Relaxed crystal structures

Sc2SeS2 (C2/m), relaxed in r2SCAN:
{"group": "C2/m", "cell": {"a": 6.429, "b": 11.496, "c": 6.435, "beta": 109.74}, "sites": [["Sc", "8j", 0.2451, 0.1582, 0.2566], ["Se", "4g", 0, 0.3247, 0], ["S", "4h", 0, 0.8129, 0.5], ["S", "2a", 0, 0, 0], ["S", "2d", 0, 0.5, 0.5]]}
